Relaxed crystal structures

Si2SeS (P21/m), relaxed in r2SCAN+rVV10:
{"group": "P2_1/m", "cell": {"a": 4.221, "b": 3.541, "c": 10.893, "beta": 90.46}, "sites": [["Si", "2e", 0.1828, 0.25, 0.4688], ["Si", "2e", 0.304, 0.25, 0.969], ["Se", "2e", 0.5124, 0.25, 0.6435], ["S", "2e", 0.9895, 0.25, 0.1294]]}

Si2TeS (P21/m), relaxed in r2SCAN+rVV10:
{"group": "P2_1/m", "cell": {"a": 6.51, "b": 3.885, "c": 8.91, "beta": 61.43}, "sites": [["Si", "2e", 0.1324, 0.25, 0.4121], ["Si", "2e", 0.4089, 0.25, 0.992], ["Te", "2e", 0.517, 0.25, 0.68], ["S", "2e", 1.0578, 0.25, 0.1955]]}

Ge2TeS (P21/m), relaxed in r2SCAN+rVV10:
{"group": "P2_1/m", "cell": {"a": 4.674, "b": 3.889, "c": 10.929, "beta": 91.75}, "sites": [["Ge", "2e", 0.0862, 0.25, 0.3512], ["Ge", "2e", 0.349, 0.25, 0.9008], ["Te", "2e", 0.5089, 0.25, 0.6578], ["S", "2e", 0.9748, 0.25, 0.1353]]}
